Relaxed structures: amorphous Si0.7Er0.3O1.85 on GaN

The learned potential PET-MAD made the insulator by melting and quenching. DFT then relaxed each cell, the stacks only partly.

A periodic stack with two interfaces, and hydrogen caps where the channel is cut (Er12Ga120H18N120O83Si28), relaxed in r2SCAN:
381
Lattice="9.5674 5.5237 0 -9.5674 5.5237 0 0 0 46.7971" pbc="T T T"
Ga 1.589 2.749 0.008
Ga -4.723 2.811 0.063
Ga 4.772 2.792 0.083
Ga -1.481 2.892 0.078
Ga 6.329 5.581 0.097
Ga 9.507 5.55 0.053
N -0.01 7.313 0.485
N -7.999 4.625 0.583
N -4.794 4.67 0.632
N 4.683 4.67 0.593
N -3.177 7.383 0.602
N 3.198 7.427 0.593
N 0.023 1.826 0.697
N -3.111 1.905 0.66
N 1.588 4.546 0.706
N 7.939 4.596 0.693
N -1.652 4.714 0.691
N -6.385 7.353 0.684
Ga -0.005 7.345 2.515
Ga 0.007 1.84 2.622
Ga 3.182 1.837 2.604
Ga -3.171 1.854 2.607
Ga -7.973 4.606 2.572
Ga -4.78 4.625 2.585
Ga -1.601 4.629 2.602
Ga 1.587 4.594 2.615
Ga 4.76 4.613 2.581
Ga -3.18 7.358 2.575
Ga 3.189 7.372 2.576
Ga -1.595 10.121 2.618
N 0 0 3.237
N -4.784 2.762 3.237
N -1.595 2.762 3.237
N 1.595 2.762 3.237
N 4.784 2.762 3.237
N -6.378 5.524 3.237
N -3.189 5.524 3.237
N 0 5.524 3.237
N 3.189 5.524 3.237
N 6.378 5.524 3.237
N -1.595 8.286 3.237
N 1.595 8.286 3.237
Ga 0 0 5.194
Ga -4.784 2.762 5.194
Ga -1.595 2.762 5.194
Ga 1.595 2.762 5.194
Ga 4.784 2.762 5.194
Ga -6.378 5.524 5.194
Ga -3.189 5.524 5.194
Ga 0 5.524 5.194
Ga 3.189 5.524 5.194
Ga 6.378 5.524 5.194
Ga -1.595 8.286 5.194
Ga 1.595 8.286 5.194
N -3.189 1.841 5.834
N 0 1.841 5.834
N 3.189 1.841 5.834
N -7.973 4.603 5.834
N -4.784 4.603 5.834
N -1.595 4.603 5.834
N 1.595 4.603 5.834
N 4.784 4.603 5.834
N 7.973 4.603 5.834
N -3.189 7.365 5.834
N 0 7.365 5.834
N 3.189 7.365 5.834
Ga -3.189 1.841 7.792
Ga 0 1.841 7.792
Ga 3.189 1.841 7.792
Ga -7.973 4.603 7.792
Ga -4.784 4.603 7.792
Ga -1.595 4.603 7.792
Ga 1.595 4.603 7.792
Ga 4.784 4.603 7.792
Ga 7.973 4.603 7.792
Ga -3.189 7.365 7.792
Ga 0 7.365 7.792
Ga 3.189 7.365 7.792
N 0 0 8.432
N -4.784 2.762 8.432
N -1.595 2.762 8.432
N 1.595 2.762 8.432
N 4.784 2.762 8.432
N -6.378 5.524 8.432
N -3.189 5.524 8.432
N 0 5.524 8.432
N 3.189 5.524 8.432
N 6.378 5.524 8.432
N -1.595 8.286 8.432
N 1.595 8.286 8.432
Ga 0 0 10.389
Ga -4.784 2.762 10.389
Ga -1.595 2.762 10.389
Ga 1.595 2.762 10.389
Ga 4.784 2.762 10.389
Ga -6.378 5.524 10.389
Ga -3.189 5.524 10.389
Ga 0 5.524 10.389
Ga 3.189 5.524 10.389
Ga 6.378 5.524 10.389
Ga -1.595 8.286 10.389
Ga 1.595 8.286 10.389
N -3.189 1.841 11.029
N 0 1.841 11.029
N 3.189 1.841 11.029
N -7.973 4.603 11.029
N -4.784 4.603 11.029
N -1.595 4.603 11.029
N 1.595 4.603 11.029
N 4.784 4.603 11.029
N 7.973 4.603 11.029
N -3.189 7.365 11.029
N 0 7.365 11.029
N 3.189 7.365 11.029
H -3.189 1.841 12.049
H 0 1.841 12.049
H 3.189 1.841 12.049
H -7.973 4.603 12.049
H -1.595 4.603 12.049
H 4.784 4.603 12.049
H -3.189 7.365 12.049
H 0 7.365 12.049
H 3.189 7.365 12.049
H -3.189 1.841 16.009
H 0 1.841 16.009
H 3.189 1.841 16.009
H -7.973 4.603 16.009
H -1.595 4.603 16.009
H 4.784 4.603 16.009
H -3.189 7.365 16.009
H 0 7.365 16.009
H 3.189 7.365 16.009
N -3.189 1.841 17.029
N 0 1.841 17.029
N 3.189 1.841 17.029
N -7.973 4.603 17.029
N -4.784 4.603 17.029
N -1.595 4.603 17.029
N 1.595 4.603 17.029
N 4.784 4.603 17.029
N 7.973 4.603 17.029
N -3.189 7.365 17.029
N 0 7.365 17.029
N 3.189 7.365 17.029
Ga 0 0 17.669
Ga -4.784 2.762 17.669
Ga -1.595 2.762 17.669
Ga 1.595 2.762 17.669
Ga 4.784 2.762 17.669
Ga -6.378 5.524 17.669
Ga -3.189 5.524 17.669
Ga 0 5.524 17.669
Ga 3.189 5.524 17.669
Ga 6.378 5.524 17.669
Ga -1.595 8.286 17.669
Ga 1.595 8.286 17.669
N 0 0 19.626
N -4.784 2.762 19.626
N -1.595 2.762 19.626
N 1.595 2.762 19.626
N 4.784 2.762 19.626
N -6.378 5.524 19.626
N -3.189 5.524 19.626
N 0 5.524 19.626
N 3.189 5.524 19.626
N 6.378 5.524 19.626
N -1.595 8.286 19.626
N 1.595 8.286 19.626
Ga -3.189 1.841 20.266
Ga 0 1.841 20.266
Ga 3.189 1.841 20.266
Ga -7.973 4.603 20.266
Ga -4.784 4.603 20.266
Ga -1.595 4.603 20.266
Ga 1.595 4.603 20.266
Ga 4.784 4.603 20.266
Ga 7.973 4.603 20.266
Ga -3.189 7.365 20.266
Ga 0 7.365 20.266
Ga 3.189 7.365 20.266
N -3.189 1.841 22.223
N 0 1.841 22.223
N 3.189 1.841 22.223
N -7.973 4.603 22.223
N -4.784 4.603 22.223
N -1.595 4.603 22.223
N 1.595 4.603 22.223
N 4.784 4.603 22.223
N 7.973 4.603 22.223
N -3.189 7.365 22.223
N 0 7.365 22.223
N 3.189 7.365 22.223
Ga 0 0 22.863
Ga -4.784 2.762 22.863
Ga -1.595 2.762 22.863
Ga 1.595 2.762 22.863
Ga 4.784 2.762 22.863
Ga -6.378 5.524 22.863
Ga -3.189 5.524 22.863
Ga 0 5.524 22.863
Ga 3.189 5.524 22.863
Ga 6.378 5.524 22.863
Ga -1.595 8.286 22.863
Ga 1.595 8.286 22.863
N 0 0 24.82
N -4.784 2.762 24.82
N -1.595 2.762 24.82
N 1.595 2.762 24.82
N 4.784 2.762 24.82
N -6.378 5.524 24.82
N -3.189 5.524 24.82
N 0 5.524 24.82
N 3.189 5.524 24.82
N 6.378 5.524 24.82
N -1.595 8.286 24.82
N 1.595 8.286 24.82
Ga -4.782 4.604 25.405
Ga 7.966 4.602 25.449
Ga 0.004 1.844 25.476
Ga -1.618 4.598 25.481
Ga 1.613 4.589 25.489
Ga 4.781 4.591 25.473
Ga -6.367 7.355 25.491
Ga -3.189 7.377 25.483
Ga 0.005 7.382 25.472
Ga 3.191 7.382 25.512
Ga 6.38 7.352 25.456
Ga 1.595 10.12 25.461
N -4.772 4.597 27.269
N 0.022 1.852 27.425
N 4.743 4.547 27.402
N 6.401 7.291 27.373
N -3.164 7.402 27.424
N -1.6 10.112 27.364
N 1.568 10.096 27.389
N -1.626 4.604 27.504
N 1.617 4.568 27.549
N -6.355 7.304 27.453
N 0.033 7.352 27.453
N 3.212 7.412 27.515
Ga -0.004 5.51 27.87
Ga -4.686 2.818 28.015
Ga -6.366 5.417 28.006
Ga 6.368 5.461 28.013
Ga 9.551 5.519 27.956
Ga -1.614 2.705 28.096
Ga -3.287 5.534 28.088
Ga 3.233 5.56 28.123
Ga -4.785 8.227 28.112
Ga -1.593 8.298 28.095
Ga 1.626 2.665 28.162
Ga 1.613 8.317 28.192
O -3.735 3.413 29.482
O -6.215 4.731 29.694
O -3.987 6.17 29.657
O 6.171 5.165 29.812
O -0.102 10.835 29.792
O -1.435 2.535 29.909
O 3.555 5.746 29.934
O -1.368 8.485 29.892
O 1.814 2.217 29.96
O 4.247 3.228 30.045
O 1.25 8.449 30.042
Si 4.761 4.815 30.499
Si -0.109 9.311 30.459
Si -5.028 5.35 30.613
Si -2.759 3.32 30.768
Si 3.081 2.36 30.971
O -1.905 4.63 31.235
O 0.43 5.884 31.381
Er -0.638 1.136 31.503
O -5.758 6.54 31.477
O -4.349 4.329 31.681
O -2.822 2.054 31.809
O -0.034 9.692 32.021
O 4.908 4.701 32.077
Si -0.55 4.864 32.095
Er 1.68 7.446 32.209
O 2.598 3.082 32.33
O 0.009 3.301 32.325
O 0.966 1.074 33.101
O 2.771 5.934 33.064
Si 1.284 2.678 33.234
Si 4.215 5.398 33.386
O 7.875 6.084 33.398
Si -2.883 1.674 33.451
O -0.97 5.438 33.579
O 3.083 8.804 33.592
O 5.212 6.623 33.752
Er -4.426 4.42 33.872
O 0.244 7.814 33.88
O -2.806 3.086 34.197
Er 0.041 10.221 34.203
Si -0.789 6.761 34.485
O 4.314 4.317 34.611
O -2.272 7.456 34.637
O 1.241 3.245 34.701
O -4.636 6.32 35.062
Si 2.965 8.645 35.205
Si -3.448 7.158 35.694
O 1.593 9.387 35.698
O -5.36 3.976 35.792
O 3.163 7.158 35.841
O -0.686 0.729 35.932
O 6.337 5.303 35.955
O -0.37 6.283 36.026
Si 4.985 4.419 36.063
O -1.031 9.311 36.322
Er 0.594 2.364 36.47
O -4.066 8.434 36.542
Si 7.821 5.209 36.595
O 2.254 1.371 36.924
O -2.835 6.147 36.891
Er -5.749 5.672 37.127
O 3.955 5.043 37.16
Si -1.261 5.862 37.314
Si 3.278 6.534 37.353
Er 0.758 8.61 37.565
O -1.01 4.266 37.719
O 1.837 6.74 37.998
O 7.529 5.515 38.186
O -6.699 4.035 38.318
O 4.324 7.347 38.391
O -1.063 6.895 38.559
O -0.326 1.896 38.729
O 0.353 10.25 38.845
Si 8.834 5.829 39.113
O -4.618 6.367 39.102
Si -0.791 3.438 39.168
Si 3.652 8.549 39.258
Er -2.787 7.527 39.59
O 0.507 4.197 39.739
O -2.012 3.343 40.142
O -4.686 3.894 40.061
Si -4.692 5.505 40.485
O 2.775 7.996 40.533
O 2.38 2.671 40.69
O 8.353 5.658 40.667
Si 1.487 4.031 41.01
O 2.448 5.32 41.051
O -6.179 5.706 41.191
O -3.387 6.163 41.268
O -1.911 8.523 41.346
Er -3.412 2.588 41.53
Si 3.119 6.706 41.502
O 4.695 6.61 41.638
Si -1.018 9.895 41.694
Si 2.627 1.528 41.784
O 0.451 9.468 42.133
O 0.69 3.778 42.367
O 1.411 0.921 42.645
O -4.615 4.051 42.77
O 7.701 5.039 42.924
O 2.368 7.224 42.894
O -5.876 7.603 42.889
Er -7.249 4.284 43.034
Er -2.2 7.108 43.267
O -2.323 3.059 43.412
O -0.218 6.689 43.684
Er -0.039 2.447 43.76
Si -3.601 3.912 44.048
Si 1.304 6.996 44.124
Si 7.737 4.86 44.511
Si -6.181 7.335 44.461
O -3.08 5.383 44.719
O -6.392 5.72 44.846
O 1.526 8.496 44.834
O -1.793 8.738 44.867
O 1.986 2.527 44.961
O 9.077 5.7 45.021
O -4.42 3.042 45.11
O 6.402 5.511 45.092
O -4.834 7.941 45.1
O 1.762 5.908 45.267
O -0.39 3.683 45.498
Ga 0.047 5.317 46.607
Ga -3.206 5.55 46.711
Ga 1.575 8.319 46.725
Ga -6.389 5.54 46.77
Ga 3.017 5.594 46.778
Ga -1.604 8.315 46.771

A periodic stack with two interfaces, and hydrogen caps where the channel is cut (Er12Ga120H18N120O83Si28), relaxed in r2SCAN:
381
Lattice="9.5674 5.5237 0 -9.5674 5.5237 0 0 0 47.1302" pbc="T T T"
Ga -6.368 5.444 0.011
Ga -1.579 2.75 0.106
Ga 0.078 5.459 0.093
Ga 3.242 5.496 0.101
Ga 1.622 8.232 0.11
N -3.131 7.383 0.549
N -3.197 1.86 0.624
N 0.042 1.88 0.627
N -4.699 4.584 0.564
N 4.888 4.64 0.612
N -6.325 7.312 0.599
N -1.515 10.132 0.634
N -1.571 4.591 0.688
N 1.677 4.558 0.684
N 0.04 7.302 0.686
N 3.212 7.338 0.688
N 1.592 10.065 0.699
Ga 0.014 1.848 2.58
Ga -4.768 4.599 2.551
Ga -1.598 4.603 2.614
Ga 1.605 4.591 2.607
Ga 4.806 4.609 2.576
Ga -6.375 7.36 2.556
Ga -3.183 7.368 2.551
Ga 0.003 7.358 2.616
Ga 3.193 7.364 2.622
Ga 6.369 7.365 2.58
Ga -1.582 10.132 2.575
Ga 1.587 10.122 2.613
N 0 0 3.237
N -4.784 2.762 3.237
N -1.595 2.762 3.237
N 1.595 2.762 3.237
N 4.784 2.762 3.237
N -6.378 5.524 3.237
N -3.189 5.524 3.237
N 0 5.524 3.237
N 3.189 5.524 3.237
N 6.378 5.524 3.237
N -1.595 8.286 3.237
N 1.595 8.286 3.237
Ga 0 0 5.194
Ga -4.784 2.762 5.194
Ga -1.595 2.762 5.194
Ga 1.595 2.762 5.194
Ga 4.784 2.762 5.194
Ga -6.378 5.524 5.194
Ga -3.189 5.524 5.194
Ga 0 5.524 5.194
Ga 3.189 5.524 5.194
Ga 6.378 5.524 5.194
Ga -1.595 8.286 5.194
Ga 1.595 8.286 5.194
N -3.189 1.841 5.835
N 0 1.841 5.835
N 3.189 1.841 5.835
N -7.973 4.603 5.835
N -4.784 4.603 5.835
N -1.595 4.603 5.835
N 1.595 4.603 5.835
N 4.784 4.603 5.835
N 7.973 4.603 5.835
N -3.189 7.365 5.835
N 0 7.365 5.835
N 3.189 7.365 5.835
Ga -3.189 1.841 7.792
Ga 0 1.841 7.792
Ga 3.189 1.841 7.792
Ga -7.973 4.603 7.792
Ga -4.784 4.603 7.792
Ga -1.595 4.603 7.792
Ga 1.595 4.603 7.792
Ga 4.784 4.603 7.792
Ga 7.973 4.603 7.792
Ga -3.189 7.365 7.792
Ga 0 7.365 7.792
Ga 3.189 7.365 7.792
N 0 0 8.432
N -4.784 2.762 8.432
N -1.595 2.762 8.432
N 1.595 2.762 8.432
N 4.784 2.762 8.432
N -6.378 5.524 8.432
N -3.189 5.524 8.432
N 0 5.524 8.432
N 3.189 5.524 8.432
N 6.378 5.524 8.432
N -1.595 8.286 8.432
N 1.595 8.286 8.432
Ga 0 0 10.389
Ga -4.784 2.762 10.389
Ga -1.595 2.762 10.389
Ga 1.595 2.762 10.389
Ga 4.784 2.762 10.389
Ga -6.378 5.524 10.389
Ga -3.189 5.524 10.389
Ga 0 5.524 10.389
Ga 3.189 5.524 10.389
Ga 6.378 5.524 10.389
Ga -1.595 8.286 10.389
Ga 1.595 8.286 10.389
N -3.189 1.841 11.029
N 0 1.841 11.029
N 3.189 1.841 11.029
N -7.973 4.603 11.029
N -4.784 4.603 11.029
N -1.595 4.603 11.029
N 1.595 4.603 11.029
N 4.784 4.603 11.029
N 7.973 4.603 11.029
N -3.189 7.365 11.029
N 0 7.365 11.029
N 3.189 7.365 11.029
H -3.189 1.841 12.049
H 0 1.841 12.049
H 3.189 1.841 12.049
H -7.973 4.603 12.049
H -1.595 4.603 12.049
H 4.784 4.603 12.049
H -3.189 7.365 12.049
H 0 7.365 12.049
H 3.189 7.365 12.049
H -3.189 1.841 16.009
H 0 1.841 16.009
H 3.189 1.841 16.009
H -7.973 4.603 16.009
H -1.595 4.603 16.009
H 4.784 4.603 16.009
H -3.189 7.365 16.009
H 0 7.365 16.009
H 3.189 7.365 16.009
N -3.189 1.841 17.029
N 0 1.841 17.029
N 3.189 1.841 17.029
N -7.973 4.603 17.029
N -4.784 4.603 17.029
N -1.595 4.603 17.029
N 1.595 4.603 17.029
N 4.784 4.603 17.029
N 7.973 4.603 17.029
N -3.189 7.365 17.029
N 0 7.365 17.029
N 3.189 7.365 17.029
Ga 0 0 17.669
Ga -4.784 2.762 17.669
Ga -1.595 2.762 17.669
Ga 1.595 2.762 17.669
Ga 4.784 2.762 17.669
Ga -6.378 5.524 17.669
Ga -3.189 5.524 17.669
Ga 0 5.524 17.669
Ga 3.189 5.524 17.669
Ga 6.378 5.524 17.669
Ga -1.595 8.286 17.669
Ga 1.595 8.286 17.669
N 0 0 19.626
N -4.784 2.762 19.626
N -1.595 2.762 19.626
N 1.595 2.762 19.626
N 4.784 2.762 19.626
N -6.378 5.524 19.626
N -3.189 5.524 19.626
N 0 5.524 19.626
N 3.189 5.524 19.626
N 6.378 5.524 19.626
N -1.595 8.286 19.626
N 1.595 8.286 19.626
Ga -3.189 1.841 20.266
Ga 0 1.841 20.266
Ga 3.189 1.841 20.266
Ga -7.973 4.603 20.266
Ga -4.784 4.603 20.266
Ga -1.595 4.603 20.266
Ga 1.595 4.603 20.266
Ga 4.784 4.603 20.266
Ga 7.973 4.603 20.266
Ga -3.189 7.365 20.266
Ga 0 7.365 20.266
Ga 3.189 7.365 20.266
N -3.189 1.841 22.223
N 0 1.841 22.223
N 3.189 1.841 22.223
N -7.973 4.603 22.223
N -4.784 4.603 22.223
N -1.595 4.603 22.223
N 1.595 4.603 22.223
N 4.784 4.603 22.223
N 7.973 4.603 22.223
N -3.189 7.365 22.223
N 0 7.365 22.223
N 3.189 7.365 22.223
Ga 0 0 22.863
Ga -4.784 2.762 22.863
Ga -1.595 2.762 22.863
Ga 1.595 2.762 22.863
Ga 4.784 2.762 22.863
Ga -6.378 5.524 22.863
Ga -3.189 5.524 22.863
Ga 0 5.524 22.863
Ga 3.189 5.524 22.863
Ga 6.378 5.524 22.863
Ga -1.595 8.286 22.863
Ga 1.595 8.286 22.863
N 0 0 24.82
N -4.784 2.762 24.82
N -1.595 2.762 24.82
N 1.595 2.762 24.82
N 4.784 2.762 24.82
N -6.378 5.524 24.82
N -3.189 5.524 24.82
N 0 5.524 24.82
N 3.189 5.524 24.82
N 6.378 5.524 24.82
N -1.595 8.286 24.82
N 1.595 8.286 24.82
Ga -0.01 1.84 25.42
Ga -6.38 7.36 25.409
Ga 0.004 7.367 25.435
Ga -3.192 1.847 25.515
Ga -4.786 4.591 25.494
Ga -1.593 4.607 25.478
Ga 1.585 4.616 25.465
Ga 4.782 4.612 25.459
Ga 7.956 4.62 25.479
Ga -3.197 7.353 25.479
Ga 3.185 7.372 25.476
Ga 1.589 10.128 25.476
N -0.034 1.844 27.321
N 3.156 1.834 27.331
N -1.616 4.633 27.414
N 1.531 4.617 27.435
N 4.739 4.622 27.396
N -0.029 7.401 27.35
N 3.141 7.38 27.415
N 1.559 10.146 27.448
N -3.213 1.877 27.521
N -4.825 4.573 27.465
N 7.88 4.652 27.457
N -3.244 7.348 27.481
Ga 1.552 2.756 27.877
Ga -1.623 8.307 27.945
Ga 4.701 2.785 27.965
Ga -6.4 5.54 28.023
Ga 9.51 5.553 28.047
Ga 1.551 8.294 28.041
Ga -1.576 2.809 28.076
Ga -3.214 5.474 28.136
Ga 3.121 5.527 28.065
Ga -0.056 5.568 28.097
Ga 6.269 5.567 28.164
Ga 4.722 8.266 28.178
O -0.122 0.353 29.841
O 1.665 2.347 29.757
O 4.327 2.784 29.817
O -0.971 2.895 29.798
O -0.118 6.068 29.849
O -1.461 8.38 29.81
O -3.181 4.949 29.875
O 3.136 5.588 29.865
O -6.286 5.784 29.9
O 1.27 8.37 29.926
O 5.76 5.525 30.029
O 4.403 7.914 30.009
Si 0.089 1.856 30.379
Si -6.405 7.344 30.421
Si -0.116 7.571 30.408
Si 4.364 6.337 30.618
Er -3.239 8.961 31.047
Si -3.385 5.427 31.387
Er 2.891 9.288 31.429
O -3.633 6.983 31.513
O 0.351 1.97 31.949
O 2.959 1.991 32.008
O -0.336 7.695 31.981
O -4.658 4.491 32.129
O 4.106 6.358 32.205
O -7.834 5.238 32.305
O -2.386 4.904 32.613
Si 1.633 1.242 32.684
O 6.996 4.361 32.718
O 1.999 8.164 33.05
Si 0.419 7.888 33.423
Si -3.661 4.31 33.506
O -1.004 0.593 33.963
Si 7.927 4.626 33.964
O -3.412 2.889 34.109
O 0.564 6.444 34.144
O 1.447 1.588 34.248
Er 2.936 6.471 34.154
O -0.508 9.005 34.16
O -4.254 5.392 34.553
Si 0.035 1.297 35.024
O -3.398 7.812 35.157
Er -0.255 4.779 35.292
O 6.926 4.812 35.306
O -0.649 2.662 35.493
O 1.964 4.78 35.656
Si -3.483 6.259 35.694
O 4.121 7.204 35.716
O 4.478 4.307 35.816
Er 6.31 7.162 35.776
O -2.044 5.608 35.9
O 1.59 8.703 35.883
Si 5.962 3.656 35.978
O 0.195 0.156 36.181
O -6.818 5.456 36.326
Si 3.062 4.089 36.634
Si 1.362 10.133 36.581
O 2.913 2.497 36.856
O -4.496 6.359 36.994
Si -6.112 6.546 37.276
Er 2.995 8.105 37.453
O -3.255 9.043 37.512
O -2.777 2.392 37.674
O 3.009 4.827 38.07
O 1.421 9.735 38.161
O -4.941 3.765 38.312
O 4.693 6.693 38.41
O -2.381 6.691 38.643
Si -3.943 2.52 38.765
O -6.27 6.242 38.844
Si -2.865 8.191 38.858
Si 3.546 5.842 39.239
Er -4.104 5.679 39.473
O 2.399 7.004 39.467
O -1.846 9.221 39.577
O -4.226 7.984 39.745
Er -7.737 5.103 40.092
O -3.782 2.703 40.337
O 4.077 5.218 40.574
O 0.825 1.102 41.039
O 0.312 8.993 41.028
O 0.159 5.216 41.083
Si -1.271 9.448 41.078
O -1.151 2.818 41.211
O -5.847 4.83 41.219
O -2.511 5.254 41.156
O 8.074 5.531 41.344
Er 1.221 6.965 41.448
Si -1.144 4.404 41.509
Er 5.02 3.604 41.583
Si -0.595 1.346 41.709
O -2.324 8.627 42.062
Er -4.613 2.859 42.277
O -4.674 7.036 42.285
Si -5.536 5.694 42.599
Er -2.634 6.536 42.981
O 3.019 7.261 43.034
O 3.558 3.984 43.082
O -1.324 4.574 43.189
O -0.117 7.173 43.22
O -4.427 4.767 43.323
O -6.96 6.025 43.313
O 6.347 7.325 43.34
O -0.659 1.403 43.356
O 0.977 9.557 43.84
Si -1.985 1.53 44.287
Si 0.288 8.189 44.384
Si -7.749 5.271 44.528
Si 3.405 3.799 44.631
Si 3.118 7.049 44.638
Si -1.311 4.529 44.793
O -2.534 5.548 45.231
O 3.231 5.475 45.25
O -1.673 2.958 45.273
O 2.136 3.069 45.279
O 4.77 3.181 45.297
O 1.635 7.585 45.319
O 4.357 7.811 45.302
O 0.044 5.026 45.448
O 7.335 5.949 45.427
O -0.939 8.427 45.379
O 0.795 0.554 45.479
O -6.54 4.75 45.47
Ga 1.662 2.734 47.004
Ga -3.1 5.535 47.067
Ga -9.499 5.558 47.084
Ga 6.514 5.564 47.053
Ga -4.747 8.304 47.083
Ga -1.486 8.297 47.124
Ga 4.761 8.26 47.055
